Relaxed structures: Fm-3m Au(100) on P4/mmm TiAl(110)

2 cells of Au(100) on 1 of TiAl(110), with [010] along [1-10]; the film is strained by −1.2% and −3.5% in the plane and +3.6% along its normal. The learned potential PET-MAD placed the film on the substrate, for up to three pairs of terminations. DFT then relaxed up to 6 Å on each side of the interface, with the rest of the substrate held and the rest of the film rigid, and the same atoms of each slab alone.

The interface (Al6Au12Ti6), relaxed in r2SCAN+rVV10:
24
Lattice="3.9686 0 0 0 4.0613 0 0 0 35.84" pbc="T T F"
Al 3.966 2.028 6.692
Ti 1.981 4.061 6.69
Al 1.984 2.029 8.624
Ti 0.001 4.059 8.66
Ti 1.984 0 10.628
Al 3.968 2.03 10.624
Ti 3.968 0 12.585
Al 1.984 2.031 12.6
Ti 1.984 0.001 14.55
Al 3.968 2.031 14.581
Ti 0 0.001 16.517
Al 1.984 2.032 16.564
Au 0 2.033 18.391
Au 1.984 0.002 18.477
Au 0.001 0.004 20.602
Au 1.985 2.034 20.652
Au 1.985 0.003 22.779
Au 0.001 2.034 22.763
Au 0 0.001 24.917
Au 1.984 2.032 24.917
Au 3.964 2.023 27.063
Au 1.98 4.054 27.063
Au 1.981 2.024 29.199
Au 3.965 4.055 29.199

The strained slab of Fm-3m Au(100) alone (Au12), relaxed in r2SCAN+rVV10:
12
Lattice="3.9686 0 0 0 4.0613 0 0 0 24" pbc="T T F"
Au 1.985 0.001 6.686
Au 0.001 2.032 6.686
Au 0 0.002 8.791
Au 1.984 2.032 8.791
Au 1.984 0.002 10.935
Au 0 2.033 10.935
Au 0 0.002 13.062
Au 1.984 2.033 13.062
Au 3.964 2.024 15.208
Au 1.98 4.055 15.208
Au 1.981 2.025 17.344
Au 3.965 4.055 17.344
